Relaxed structures: amorphous SiO2/HfO2 with an oxide layer of 75% Ca and 25% Al

Each slab has the added oxide between SiO2 below and HfO2 above. Learned potentials melted, quenched and relaxed it. DFT then relaxed only its middle, for up to 12 steps.

A slab (Al2Ca6Hf24O105Si24), relaxed in r2SCAN:
161
Lattice="10.5 0 0 0 10.5 0 0 0 29" pbc="T T F"
O 3.771 7.743 5.436
O 9.585 5.311 5.54
O 9.933 0.17 5.714
O 9.465 2.635 5.662
O 1.26 6.575 5.713
O 5.697 9.625 5.717
O 1.648 9.165 5.814
O 7.476 1.032 6.077
Si 2.315 7.725 6.132
O 9.752 8.157 6.093
O 6.062 6.858 6.207
Si 5.131 8.196 6.223
Si 10.224 6.617 6.278
Si 9.016 1.282 6.43
O 4.958 1.707 6.413
Si 0.182 9.459 6.43
Si 6.038 0.501 6.539
Si 9.757 3.975 6.468
O 5.662 4.224 6.781
O 0.708 3.971 7.185
Si 4.71 3.021 7.351
O 3.136 3.356 7.379
Si 5.891 5.716 7.381
O 8.655 4.036 7.656
O 2.402 7.455 7.742
O 9.818 6.382 7.849
O 4.741 8.423 7.794
O 0.458 9.829 8.006
O 6.136 0.165 8.099
O 9.345 1.273 8.051
Si 1.774 3.389 8.25
O 4.539 5.926 8.273
O 7.151 5.95 8.37
Si 8.667 5.42 8.49
Si 3.788 7.325 8.549
O 1.317 1.88 8.681
Si 0.189 0.711 8.839
O 5.104 2.772 8.896
Si 5.548 1.122 9.348
O 2.051 4.263 9.604
O 3.394 8.108 9.878
O 4.349 0.218 10.01
O 9.034 5.349 10.072
O 10.29 0.263 10.3
O 6.667 1.228 10.523
Si 3.607 9.464 10.74
Si 2.194 5.012 11.055
O 0.918 6.024 11.137
O 3.562 5.905 11.234
O 2.146 9.977 11.18
Si 9.825 5.821 11.423
Si 0.724 0.125 11.608
O 4.441 8.691 11.932
Si 6.942 1.727 12.029
O 8.072 2.862 11.997
O 0.799 1.709 12.066
O 9.195 7.053 12.229
O 2.212 3.954 12.297
Si 3.904 7.115 12.336
O 9.836 4.573 12.489
O 3.219 1.54 12.734
O 5.638 2.386 12.707
O 10.466 9.863 12.763
Si 1.913 2.495 12.977
O 7.428 0.579 13.124
Si 8.567 3.874 13.167
O 2.599 7.389 13.19
O 5.113 6.664 13.322
Ca 7.296 7.155 13.429
Ca 0.546 7.926 13.616
Si 4.49 1.767 13.684
O 7.493 4.912 13.826
O 5.008 0.226 14.126
Ca 10.055 1.152 14.1
Si 6.615 0.217 14.529
O 1.421 2.412 14.488
O 8.908 3.048 14.524
Ca 4.429 5.041 14.846
Ca 3.718 8.599 14.848
O 4.176 2.762 14.873
O 7.152 9.224 14.964
O 1.763 9.431 15.061
O 6.743 1.301 15.694
O 3.158 6.568 15.845
Hf 7.824 4.203 15.876
O 9.669 0.07 15.989
O 9.795 8.104 15.97
O 6.28 5.503 16.237
Al 8.386 9.205 16.285
Al 0.618 9.4 16.305
O 9.11 5.421 16.488
Ca 2.726 1.789 16.576
O 4.521 0.194 17.467
O 0.642 2.721 17.518
O 4.834 2.839 17.515
O 8.053 2.812 17.476
O 1.073 0.162 17.566
O 7.825 7.862 17.567
O 4.574 8.069 17.589
O 1.098 8.152 17.637
O 7.909 10.429 17.61
Hf 6.134 1.259 17.735
Hf 2.795 6.848 17.701
Hf 9.796 1.201 17.832
Hf 9.95 6.714 17.813
Hf 6.032 6.665 17.927
O 1.24 5.579 18.072
O 4.198 5.602 18.4
Hf 0.843 3.858 19.092
O 6.54 5.079 19.061
O 9.539 5.1 19.114
Hf 4.647 3.827 19.172
Hf 4.443 9.444 19.178
Hf 8.043 3.808 19.285
Hf 7.927 9.17 19.269
Hf 1.196 9.448 19.311
O 6.228 10.403 19.415
O 9.76 10.354 19.354
O 2.734 3.166 19.518
O 2.805 0.001 19.608
O 6.306 2.533 19.645
O 9.662 7.79 19.574
O 2.761 7.916 19.63
O 9.722 2.518 19.66
O 6.274 7.816 19.68
O 0.997 3.741 21.327
O 4.502 3.74 21.321
O 8.001 3.741 21.324
O 1.002 8.992 21.337
O 4.503 8.993 21.337
O 8.005 8.995 21.338
O 1.001 1.214 21.524
O 4.501 1.213 21.524
O 8.001 1.214 21.531
O 1.003 6.466 21.525
O 4.503 6.466 21.52
O 8.002 6.468 21.526
Hf 2.751 2.33 21.807
Hf 6.251 2.329 21.809
Hf 9.75 2.332 21.813
Hf 2.753 7.583 21.818
Hf 6.252 7.584 21.817
Hf 9.753 7.584 21.819
Hf 1.001 4.995 22.911
Hf 4.501 4.993 22.906
Hf 8 4.993 22.909
Hf 1.001 10.248 22.92
Hf 4.501 10.247 22.921
Hf 8.001 10.246 22.924
O 2.751 0.897 23.342
O 6.248 0.894 23.345
O 9.752 0.896 23.346
O 2.752 3.701 23.276
O 6.25 3.699 23.278
O 9.748 3.701 23.284
O 2.753 6.142 23.339
O 6.249 6.14 23.338
O 9.751 6.141 23.339
O 2.751 8.954 23.291
O 6.253 8.951 23.293
O 9.754 8.953 23.294

A slab (Al2Ca6Hf24O105Si24), relaxed in r2SCAN:
161
Lattice="10.5 0 0 0 10.5 0 0 0 28" pbc="T T F"
O 0.125 0.099 5.024
O 0.422 7.996 5.081
O 2.744 9.601 5.231
O 8.546 9.056 5.327
O 8.246 1.367 5.448
Si 1.164 9.407 5.489
O 7.656 3.997 5.632
O 8.871 6.288 5.591
Si 9.131 0.048 5.73
Si 9.46 7.758 5.811
O 4.395 0.877 6.18
O 6.388 6.367 6.168
O 4.925 8.612 6.245
Si 7.792 2.586 6.438
Si 7.702 5.45 6.367
Si 3.871 9.848 6.415
O 3.899 6.18 6.888
Si 5.206 7.167 6.928
O 3.931 3.467 6.992
O 6.352 2.299 7.091
O 1.158 9.436 7.101
Si 4.771 2.083 7.224
O 9.624 7.905 7.447
O 9.299 10.493 7.36
O 8.867 2.793 7.649
Si 3.706 4.853 7.824
Si 10.282 9.322 7.907
O 7.91 5.144 7.972
O 3.472 9.816 8.003
O 2.251 5.004 8.522
O 5.641 7.363 8.493
O 4.45 1.598 8.737
Si 8.786 3.986 8.76
O 10.326 4.327 8.96
O 4.707 5.028 9.139
Si 4.361 0.034 9.198
O 5.824 9.777 9.436
O 10.191 9.305 9.527
Si 0.979 5.398 9.632
O 10.14 6.549 9.742
Si 6.309 8.218 9.694
O 7.951 3.294 10.003
O 7.918 8.171 9.984
O 1.996 6.815 10.061
Si 9.549 7.919 10.269
Si 5.08 5.797 10.537
O 3.682 0.095 10.64
Ca 8.659 0.907 10.661
O 5.466 7.395 10.804
O 6.427 5.091 10.974
O 1.039 4.489 11.102
Si 7.556 4.069 11.441
Si 2.685 6.968 11.471
O 3.812 5.755 11.616
O 9.853 2.297 11.772
O 9.977 8.17 11.816
O 8.967 4.749 11.868
O 3.219 8.416 11.96
Si 10.338 3.808 12.051
Si 3.541 10.005 12.127
O 7.414 0.223 12.341
O 6.905 3.107 12.565
O 1.571 6.589 12.61
O 2.289 0.307 12.781
Si 0.35 7.572 13.07
O 4.858 10.071 13.118
O 6.813 8.292 13.247
Si 6.536 9.901 13.402
Ca 2.41 4.669 13.51
O 0.28 3.971 13.606
O 6.939 5.568 13.562
O 1.181 8.76 13.798
Ca 8.446 1.671 14.017
Al 6.202 4.019 13.976
Si 1.25 10.395 14.014
O 10.24 0.354 14.14
Si 6.569 6.993 14.204
O 9.914 6.963 14.162
O 4.509 4.266 14.401
O 5.045 6.961 14.724
O 7.044 10.346 14.899
Ca 9.084 5.128 14.967
Ca 3.515 8.567 14.954
O 7.308 3.412 15.206
Ca 9.198 8.869 15.191
O 2.154 -0.001 15.334
O 2.647 6.481 15.402
O 7.588 7.115 15.451
Al 4.25 5.547 15.645
O 5.652 5.383 16.854
O 0.488 8.6 16.909
O 8.306 1.603 17.044
O 3.239 4.747 17.021
O 0.572 5.067 16.995
O 5.784 1.634 17.059
O 0.535 1.719 17.094
O 3.02 8.669 17.14
O 5.764 8.675 17.068
O 3.014 1.71 17.239
O 8.263 5.134 17.176
Hf 1.705 6.914 17.25
O 8.302 8.781 17.22
Hf 7.041 3.298 17.276
Hf 6.991 6.974 17.437
Hf 6.918 10.433 17.378
Hf 1.761 10.486 17.374
Hf 1.719 3.349 17.575
Hf 9.606 1.634 18.622
Hf 4.429 1.677 18.632
Hf 9.656 5.138 18.647
Hf 4.394 8.661 18.636
O 5.557 3.47 18.74
Hf 4.414 5.143 18.659
Hf 9.686 8.649 18.66
O 0.253 6.881 18.781
O 0.265 10.377 18.807
O 2.945 6.795 18.932
O 5.51 6.901 18.902
O 5.513 10.405 18.871
O 8.242 3.337 19.027
O 0.273 3.412 18.977
O 8.244 6.918 19.081
O 2.993 10.386 19.067
O 8.203 10.473 19.085
O 3.002 3.432 19.16
O 4.123 1.646 20.749
O 9.375 1.647 20.761
O 9.374 5.15 20.762
O 4.123 5.153 20.754
O 4.122 8.646 20.751
O 9.375 8.644 20.761
O 1.596 1.646 20.947
O 1.593 5.15 20.941
O 1.593 8.643 20.947
O 6.848 1.647 20.951
O 6.848 5.148 20.951
O 6.847 8.648 20.953
Hf 2.712 3.399 21.229
Hf 7.965 3.397 21.241
Hf 2.713 6.897 21.234
Hf 7.965 6.899 21.245
Hf 2.711 10.395 21.231
Hf 7.963 10.398 21.243
Hf 0.13 1.645 22.342
Hf 5.373 1.646 22.335
Hf 0.131 5.146 22.343
Hf 5.377 5.147 22.339
Hf 0.128 8.644 22.345
Hf 5.372 8.647 22.34
O 4.08 3.398 22.703
O 9.335 3.397 22.716
O 4.079 6.906 22.712
O 9.332 6.903 22.722
O 4.08 10.398 22.704
O 9.336 10.399 22.714
O 1.278 3.399 22.758
O 6.521 3.397 22.763
O 1.277 6.892 22.765
O 6.521 6.896 22.767
O 1.278 10.394 22.764
O 6.522 10.398 22.767

A slab (Al2Ca6Hf24O105Si24), relaxed in r2SCAN:
161
Lattice="10.5 0 0 0 10.5 0 0 0 28" pbc="T T F"
O 7.008 1.477 5.083
O 7.602 4.289 5.116
O 7.91 9.407 5.169
O 3.692 1.853 5.284
O 8.846 6.849 5.342
O 3.615 4.779 5.384
O 2.352 7.379 5.459
O 5.194 10.15 5.487
O 0.074 8.82 5.692
Si 6.789 10.482 5.728
O 2.514 9.981 5.786
Si 7.038 2.917 5.853
Si 9.007 8.393 5.895
Si 3.836 0.393 6.037
Si 3.943 3.288 6.038
Si 7.943 5.652 5.989
Si 2.973 6.073 6.207
Si 1.629 8.667 6.18
O 6.534 6.389 6.301
O 5.534 3.272 6.394
O 8.116 2.613 7.019
O 1.665 5.462 6.958
O 4.109 6.675 7.213
O 2.869 3.189 7.268
O 6.96 10.434 7.349
O 8.678 5.124 7.353
O 8.649 8.45 7.493
O 3.984 0.674 7.643
O 0.127 3.354 7.572
Si 5.672 6.67 7.632
Si 1.584 4.051 7.736
O 1.655 8.47 7.806
Si 9.042 3.619 7.867
O 6.181 8.06 8.328
Si 7.398 9.168 8.269
O 5.913 5.393 8.6
Si 3.211 0.753 9.049
O 1.693 1.425 9.141
O 1.842 4.08 9.373
Si 1.947 8.621 9.402
O 8.908 3.62 9.485
O 3.092 9.763 9.638
O 7.72 9.656 9.727
O 3.821 1.979 10.008
Si 2.261 2.634 10.119
O 2.569 7.27 10.072
O 0.519 9.034 10.052
Si 6.215 5.489 10.2
O 7.439 1.692 10.388
O 7.496 6.478 10.352
Si 8.048 3.137 10.825
Si 7.727 0.214 10.932
O 6.669 4.073 10.858
O 4.821 5.943 10.922
Si 3.451 6.764 11.379
Si 10.218 9.316 11.442
O 9.281 0.187 11.498
Ca 0.649 4.724 11.467
O 1.942 2.888 11.629
O 9.057 8.219 11.629
Si 8.289 6.815 11.739
O 6.541 10.334 11.96
O 8.95 3.076 12.135
O 9.368 5.752 12.228
O 3.979 8.085 12.187
O 2.548 5.791 12.28
Ca 4.221 2.992 12.618
O 0.745 9.359 12.622
O 7.116 6.977 12.836
Si 6.287 0.095 13.562
O 5.662 1.571 13.815
Si 4.115 8.311 13.799
O 2.221 0.855 13.942
Ca 9.424 1.36 13.913
O 5.798 4.299 13.85
Al 6.125 6.001 13.873
O 5.192 9.493 14.141
Al 1.485 9.783 14.121
O 7.708 10.356 14.255
O 2.989 3.387 14.415
Ca 8.932 4.902 14.363
O 4.673 6.878 14.394
O 2.679 8.543 14.466
Ca 2.482 5.635 14.694
Ca 8.401 8.325 14.904
Si 2.235 2.087 14.991
O 8.173 2.914 15.08
O 0.204 6.11 15.204
O 0.104 9.988 15.202
O 0.635 2.504 15.261
O 7.126 6.307 15.283
Hf 6.291 2.931 15.38
O 3.002 1.534 16.351
O 3.776 5.385 16.584
O 6.854 8.496 16.645
O 6.164 1.248 16.701
Hf 5.574 6.441 16.686
O 6.234 4.407 16.794
O 8.984 1.165 16.908
O 9.014 4.702 16.892
O 4.304 8.209 16.904
Hf 10.128 2.932 17.016
O 9.526 8.182 16.965
Hf 5.506 9.899 17.126
Hf 10.427 6.217 17.154
Hf 10.401 10.169 17.208
O 1.055 4.368 17.514
O 1.702 9.69 17.894
O 0.788 1.526 17.959
O 1.647 6.788 18.002
Hf 2.703 1.234 18.296
Hf 2.869 4.885 18.268
O 6.718 6.5 18.345
Hf 7.602 4.591 18.433
Hf 2.967 8.21 18.398
Hf 8.002 8.196 18.401
Hf 7.639 1.318 18.475
O 6.707 9.957 18.68
O 4.067 10.139 18.722
O 6.618 2.924 18.848
O 3.547 3.019 18.775
O 9.133 2.991 18.85
O 4.038 6.478 18.941
O 9.212 6.48 18.888
O 9.24 9.922 18.891
O 8.029 1.237 20.526
O 2.78 1.254 20.526
O 2.78 4.748 20.52
O 8.029 4.738 20.52
O 8.029 8.241 20.524
O 2.779 8.257 20.523
O 0.059 1.248 20.722
O 5.309 1.246 20.719
O 0.059 4.745 20.722
O 5.308 4.745 20.716
O 5.308 8.249 20.718
O 0.057 8.25 20.723
Hf 4.193 2.996 21.005
Hf 9.445 2.995 21.007
Hf 4.197 6.497 21.001
Hf 9.447 6.494 21.007
Hf 4.192 9.998 21.008
Hf 9.443 9.997 21.01
Hf 6.778 1.24 22.11
Hf 1.529 1.25 22.113
Hf 1.534 4.748 22.108
Hf 6.781 4.74 22.106
Hf 6.78 8.241 22.109
Hf 1.531 8.251 22.11
O 0.384 3 22.538
O 2.827 3.003 22.482
O 5.633 2.994 22.533
O 8.074 2.989 22.478
O 0.389 6.5 22.533
O 2.83 6.5 22.474
O 5.636 6.494 22.53
O 8.079 6.485 22.479
O 0.382 10.002 22.539
O 2.825 10.002 22.483
O 5.631 9.993 22.536
O 8.074 9.986 22.484

A slab (Al2Ca6Hf24O105Si24), relaxed in r2SCAN:
161
Lattice="10.5 0 0 0 10.5 0 0 0 29" pbc="T T F"
O 0.666 5.363 5.37
O 9.705 2.914 5.452
O 2.442 7.147 5.739
O 4.953 0.424 5.81
O 10.183 0.298 5.879
O 7.594 1.298 5.89
O 0.193 8.203 5.976
O 2.316 9.972 5.976
Si 9.18 1.547 6.228
Si 10.303 4.247 6.185
O 4.221 5.457 6.218
Si 0.956 6.766 6.193
O 5.508 2.968 6.345
O 4.506 8.368 6.438
Si 0.749 9.684 6.442
Si 6.073 1.426 6.492
O 6.653 5.391 6.483
Si 3.874 9.891 6.513
O 9.153 5.271 6.644
Si 3.725 6.947 6.675
Si 5.353 4.503 6.862
O 0.578 3.699 7.506
Si 7.882 5.614 7.488
O 9.308 1.839 7.827
O 0.909 6.389 7.792
O 6.154 0.969 8.058
O 7.91 7.113 8.139
O 0.769 9.697 8.075
O 3.804 10.355 8.077
O 3.369 6.848 8.272
O 5.13 4.514 8.483
Si 10.492 2.656 8.602
O 7.689 4.542 8.71
Si 4.909 0.551 9.027
O 1.204 1.643 8.98
Si 2.011 6.292 8.978
Si 1.016 0.064 9.478
Si 6.331 4.639 9.569
O 2.106 4.815 9.628
O 4.348 1.872 9.75
Si 7.747 7.104 9.774
O 9.909 3.384 9.913
O 6.408 6.161 10.237
O 7.484 8.584 10.237
O 5.35 10.048 10.207
O 10.086 0.002 10.306
O 1.613 7.25 10.263
O 2.212 10.174 10.434
O 8.975 6.458 10.593
O 6.301 3.486 10.679
Si 4.907 2.7 11.013
Si 6.669 9.66 11.121
O 7.626 0.45 11.241
Si 2.387 4.36 11.163
O 3.906 3.923 11.265
Si 10.248 3.223 11.483
Si 9.245 0.354 11.65
O 1.378 3.203 11.655
Si 1.581 7.071 11.878
Ca 3.7 10.149 11.959
O 9.644 1.895 12.113
O 2.262 5.623 12.164
Si 9.266 6.099 12.168
O 5.016 1.741 12.281
O 9.69 4.523 12.265
O 5.995 9.007 12.42
O 0.093 7.007 12.549
Ca 5.878 6.713 12.653
O 2.557 8.122 12.676
O 9.307 9.923 12.918
O 8.008 6.261 13.139
Al 5.454 2.515 13.849
O 5.131 4.254 13.788
O 4.273 6.891 14.296
Si 3.105 8.029 14.284
O 7.054 2.189 14.38
O 3.792 9.554 14.353
Ca 7.875 0.044 14.486
O 4.164 1.667 14.764
Ca 7.653 4.367 14.783
Al 4.415 5.264 15.077
O 1.938 7.84 15.293
Si 4.165 0.201 15.477
Ca 10.381 7.381 15.656
Ca 2.362 2.652 15.867
O 2.901 4.783 15.86
O 5.89 5.217 16.038
O 9.403 5.152 15.961
O 9.289 9.519 15.974
O 5.601 10.391 16.157
O 2.883 0.401 16.477
O 1.039 3.397 17.648
O 7.577 3.54 17.763
O 4.147 3.567 17.831
O 0.676 6.013 17.768
O 4.182 6.231 17.815
O 0.691 8.64 17.82
Hf 9.363 4.876 17.855
Hf 2.497 5.049 17.923
O 7.703 6.038 17.906
O 7.572 8.663 17.88
Hf 9.384 9.807 17.86
Hf 5.914 5.022 17.994
O 4.137 9.107 18.072
Hf 6.069 9.98 18.123
Hf 2.211 9.991 18.186
O 0.368 0.683 18.322
O 7.962 0.691 18.318
O 5.665 1.201 19.095
O 2.643 1.158 19.271
Hf 0.849 2.358 19.326
Hf 7.523 2.36 19.311
Hf 0.643 7.341 19.422
Hf 7.701 7.375 19.446
Hf 4.173 7.531 19.402
Hf 4.162 2.471 19.457
O 9.46 3.235 19.647
O 9.456 6.2 19.622
O 2.441 6.37 19.58
O 5.893 6.382 19.618
O 9.419 8.809 19.814
O 2.414 3.691 19.86
O 5.927 3.654 19.86
O 2.34 8.882 19.898
O 5.954 8.908 19.9
O 0.669 2.455 21.537
O 4.172 2.452 21.532
O 7.671 2.456 21.532
O 0.678 7.705 21.519
O 4.172 7.704 21.53
O 7.671 7.706 21.523
O 0.678 4.98 21.721
O 4.175 4.98 21.722
O 7.675 4.984 21.72
O 0.676 10.235 21.716
O 4.177 10.231 21.729
O 7.674 10.234 21.723
Hf 2.426 3.865 22.016
Hf 5.925 3.866 22.011
Hf 9.424 3.868 22.017
Hf 2.424 9.117 22.008
Hf 5.926 9.118 22.013
Hf 9.425 9.121 22.002
Hf 0.674 1.2 23.117
Hf 4.176 1.203 23.118
Hf 7.675 1.205 23.116
Hf 0.678 6.457 23.105
Hf 4.176 6.451 23.113
Hf 7.676 6.456 23.108
O 2.421 0.054 23.536
O 5.928 0.055 23.544
O 9.427 0.057 23.533
O 2.424 2.497 23.492
O 5.923 2.497 23.487
O 9.418 2.501 23.494
O 2.427 5.306 23.538
O 5.926 5.305 23.536
O 9.427 5.311 23.535
O 2.42 7.749 23.483
O 5.928 7.746 23.485
O 9.426 7.752 23.473

A slab (Al2Ca6Hf24O105Si24), relaxed in r2SCAN:
161
Lattice="10.5 0 0 0 10.5 0 0 0 29" pbc="T T F"
O 9.567 7.525 5.288
O 6.724 8.22 5.267
O 1.742 6.793 5.744
O 4.538 7.1 5.788
Si 8.147 7.855 6.056
Si 5.357 8.448 6.205
Si 0.199 6.823 6.266
O 7.968 3.675 6.437
O 10.166 5.298 6.516
Si 3.17 6.574 6.516
O 4.016 9.436 6.547
O 6.979 1.038 6.729
O 5.403 3.307 6.717
O 3.407 5.007 6.768
O 8.493 9.266 6.838
O 7.877 6.436 6.901
Si 6.842 2.643 7.065
Si 8.683 5.002 7.122
Si 7.304 10.127 7.55
O 6.141 8.973 7.562
Si 4.506 4.257 7.683
O 0.11 7.643 7.668
O 3.148 7.397 7.921
Si 3.329 9.028 7.996
O 1.824 9.548 8.245
O 5.345 5.358 8.597
O 6.963 2.756 8.675
O 3.683 3.305 8.695
O 8.854 4.557 8.696
Si 0.592 8.653 8.832
O 7.638 0.006 9.076
O 9.391 1.949 9.322
O 4.172 9.455 9.311
O 10.077 9.801 9.316
Si 8.33 3.213 9.501
Si 9.014 0.446 9.826
O 6.674 8.317 10.01
O 1.034 7.738 10.08
Si 5.329 5.657 10.191
Si 5.09 8.591 10.315
Si 3.784 3.121 10.355
O 4.53 7.055 10.52
O 6.822 5.87 10.828
O 9.057 7.271 10.759
O 2.32 3.536 10.887
O 4.777 4.312 10.914
O 8.022 3.402 11.016
Si 7.485 7.359 11.014
O 4.233 1.704 11.111
O 0.354 5.35 11.076
Si 0.096 6.947 11.12
O 8.685 0.504 11.429
O 5.02 9.57 11.578
Si 1.549 4.546 11.867
Si 4.854 0.565 12.155
O 2.493 5.799 12.446
O 7.168 7.823 12.504
O 0.49 7.506 12.602
O 6.315 1.067 12.668
Ca 7.561 4.464 12.749
Si 7.976 0.957 12.84
O 0.975 3.736 13.107
Si 1.753 6.894 13.416
O 3.895 0.173 13.467
O 8.351 2.338 13.611
O 8.406 10.299 13.876
Si 6.572 7.582 13.992
O 2.739 8.061 13.997
O 6.33 6.014 14.245
O 5.273 8.513 14.234
Si 3.853 9.27 14.399
Al 0.28 4.437 14.521
O 9.049 4.789 14.488
O 1.169 6.006 14.674
O 7.818 8.055 14.939
Al 8.725 3.103 15.188
Si 8.409 9.581 15.344
O 10.485 3.086 15.651
Ca 5.339 4.637 15.803
O 3.521 9.774 15.877
Ca 1.821 1.498 16.009
O 7.187 3.233 16.015
O 9.889 9.474 15.98
O 3.651 2.932 16.116
Ca 5.533 1.366 16.172
Ca 8.251 6.252 16.178
O 7.171 10.154 16.223
Ca 2.513 6.646 16.342
O 4.077 5.568 17.351
O 6.527 5.606 17.479
O 5.219 8.126 17.729
O 1.704 0.015 17.838
O 8.636 7.878 17.785
O 1.769 8.001 17.803
O 1.638 2.621 17.927
O 1.568 5.202 17.875
O 5.194 0.187 18.015
O 8.926 2.619 17.986
O 9.027 5.156 17.951
O 5.368 3.02 18.063
Hf 3.365 3.766 18.082
Hf 10.422 9.145 18.1
Hf 7.259 3.821 18.247
Hf 3.514 9.238 18.2
Hf 6.96 9.229 18.244
O 8.768 10.36 18.209
Hf 0.046 3.823 18.434
Hf 5.244 6.439 19.058
Hf 1.742 1.206 19.525
Hf 1.773 6.53 19.483
Hf 8.675 6.554 19.466
O 3.538 7.629 19.513
O 10.471 7.618 19.532
Hf 8.827 1.264 19.568
Hf 5.301 1.441 19.592
O 3.475 2.361 19.639
O 6.911 7.633 19.591
O 7.106 2.387 19.761
O 3.527 5.084 19.827
O 0.063 2.388 19.896
O 7.066 5.075 19.9
O 0.104 10.312 19.906
O 3.439 10.324 19.915
O 6.924 10.369 19.946
O 0.07 5.108 19.998
O 1.765 0.985 21.606
O 5.277 0.986 21.603
O 8.77 0.992 21.603
O 1.774 6.234 21.598
O 5.269 6.237 21.601
O 8.769 6.239 21.598
O 1.771 3.705 21.794
O 5.27 3.707 21.791
O 8.77 3.712 21.798
O 1.768 8.957 21.796
O 5.27 8.959 21.8
O 8.769 8.962 21.794
Hf 0.021 4.824 22.081
Hf 3.52 4.823 22.081
Hf 7.019 4.825 22.081
Hf 0.019 10.077 22.087
Hf 3.519 10.071 22.086
Hf 7.02 10.077 22.088
Hf 1.769 2.238 23.189
Hf 5.271 2.24 23.185
Hf 8.77 2.239 23.19
Hf 1.768 7.485 23.184
Hf 5.269 7.486 23.187
Hf 8.768 7.489 23.183
O 0.017 0.944 23.564
O 3.522 0.942 23.556
O 7.024 0.945 23.563
O 0.021 3.386 23.613
O 3.521 3.384 23.611
O 7.017 3.388 23.61
O 0.022 6.193 23.552
O 3.52 6.19 23.556
O 7.019 6.194 23.555
O 0.018 8.634 23.611
O 3.516 8.633 23.614
O 7.02 8.635 23.613

A slab (Al2Ca6Hf24O105Si24), relaxed in r2SCAN:
161
Lattice="10.5 0 0 0 10.5 0 0 0 29" pbc="T T F"
O 8.241 4.316 5.363
O 5.349 4.508 5.495
O 0.232 5.026 5.482
O 10.277 2.437 5.884
O 2.716 5.594 5.896
O 0.695 7.567 5.952
Si 9.689 3.949 6.068
O 0.072 10.287 6.13
Si 6.854 4.629 6.177
O 8.18 1.117 6.324
Si 1.188 6.043 6.299
O 2.595 9.152 6.311
Si 3.985 4.705 6.421
O 5.634 1.477 6.544
Si 0.996 9.025 6.619
Si 9.772 1.103 6.682
O 3.477 3.138 6.659
O 6.851 6.189 6.687
O 5.046 8.304 7.124
Si 7.044 1.832 7.239
O 6.988 3.467 7.329
Si 4.295 1.884 7.356
Si 3.743 9.258 7.46
Si 5.669 6.847 7.626
O 3.729 0.395 7.674
O 9.613 4.097 7.695
O 4.532 5.652 7.671
O 0.929 5.877 7.91
O 0.747 9.041 8.229
O 9.845 1.242 8.334
O 7.288 1.22 8.735
O 4.702 2.615 8.741
Si 10.188 5.199 8.734
O 3.22 8.6 8.853
O 8.946 6.193 9.018
O 6.398 7.083 9.051
Si 8.732 1.175 9.512
Si 1.73 8.854 9.508
Si 7.665 6.483 9.924
O 2.596 3.479 10.123
O 0.206 4.596 10.083
Si 4.01 2.673 10.234
O 1.374 7.52 10.323
O 1.658 10.155 10.434
O 8.968 2.46 10.463
O 8.768 10.378 10.488
O 3.735 1.179 10.724
O 7.334 5.24 10.904
O 7.971 7.726 10.95
Si 1.423 4.111 11.022
Ca 5.772 8.887 11.21
O 4.908 3.448 11.334
Si 2.754 0.171 11.577
O 1.927 5.429 11.801
Si 1.302 6.922 11.827
O 3.75 9.413 11.856
Si 9.627 2.613 11.951
O 0.694 3.019 11.963
O 10.212 6.742 12.107
Si 8.506 10.428 12.136
Si 8.853 7.524 12.331
O 6.942 10.389 12.375
Si 7.644 4.913 12.485
O 9.457 1.153 12.642
O 8.827 3.849 12.631
O 2.035 0.706 12.862
O 1.946 7.847 12.943
O 9.134 9.034 12.857
Si 4.936 3.536 12.972
O 5.306 7.709 13.007
O 7.99 6.402 13.182
O 6.335 4.405 13.267
Al 3.67 8.273 13.29
O 3.785 4.536 13.542
O 4.808 2.163 13.739
Ca 5.935 0.308 14.446
Ca 1.091 10.004 14.397
Ca 6.132 6.567 14.748
O 3.459 9.444 14.65
O 7.851 1.381 14.763
O 3.481 6.805 14.833
Si 3.438 5.189 15.008
Ca 3.227 2.281 15.586
O 2.145 4.516 15.639
O 8.358 4.442 15.719
O 4.818 4.846 15.904
O 1.278 1.061 16.004
Hf 7.514 2.72 16.012
O 5.558 8.155 16.216
O 5.589 1.71 16.325
Hf 3.344 8.325 16.257
Ca 10.459 4.828 16.615
O 1.369 8.452 16.551
O 8.863 2.153 17.439
Hf 0.247 1.239 17.62
O 3.918 6.706 17.743
O 9.8 6.815 17.741
O 3.98 9.741 17.706
O 3.849 3.052 17.931
Hf 5.166 4.832 17.934
O 9.783 9.873 17.857
O 0.826 3.131 17.993
Al 0.236 8.324 18.009
O 6.631 10.102 17.999
O 6.587 3.344 18.205
O 6.644 6.237 18.208
Hf 5.697 8.247 18.2
Hf 5.57 1.365 18.288
O 1.736 1.002 19.038
O 1.727 8.286 19.129
Hf 8.469 6.634 19.242
Hf 8.342 2.857 19.331
Hf 2.389 3.103 19.259
Hf 8.273 10.045 19.32
O 1.728 4.995 19.418
Hf 2.943 9.965 19.408
Hf 2.836 6.563 19.454
O 7.228 8.28 19.53
O 7.069 1.317 19.688
O 9.087 4.733 19.697
O 4.248 1.099 19.806
O 9.613 1.297 19.798
O 4.357 4.968 19.776
O 4.328 8.282 19.846
O 9.662 8.296 19.824
O 3.139 3.034 21.458
O 8.388 3.027 21.459
O 3.137 6.529 21.458
O 8.387 6.531 21.458
O 3.137 10.027 21.457
O 8.387 10.03 21.459
O 0.418 3.028 21.654
O 5.666 3.029 21.656
O 0.416 6.524 21.655
O 5.666 6.53 21.653
O 0.414 10.027 21.655
O 5.667 10.03 21.655
Hf 4.555 1.278 21.939
Hf 9.803 1.279 21.941
Hf 4.553 4.779 21.941
Hf 9.803 4.776 21.941
Hf 4.553 8.28 21.94
Hf 9.802 8.276 21.94
Hf 1.89 3.028 23.044
Hf 7.14 3.028 23.045
Hf 1.89 6.526 23.044
Hf 7.139 6.529 23.043
Hf 1.889 10.027 23.042
Hf 7.141 10.029 23.046
O 3.187 1.28 23.41
O 8.437 1.282 23.416
O 3.186 4.782 23.416
O 8.434 4.779 23.413
O 3.187 8.278 23.415
O 8.438 8.279 23.416
O 0.745 1.278 23.467
O 5.995 1.278 23.47
O 0.743 4.777 23.471
O 5.993 4.78 23.468
O 0.746 8.276 23.465
O 5.995 8.281 23.467
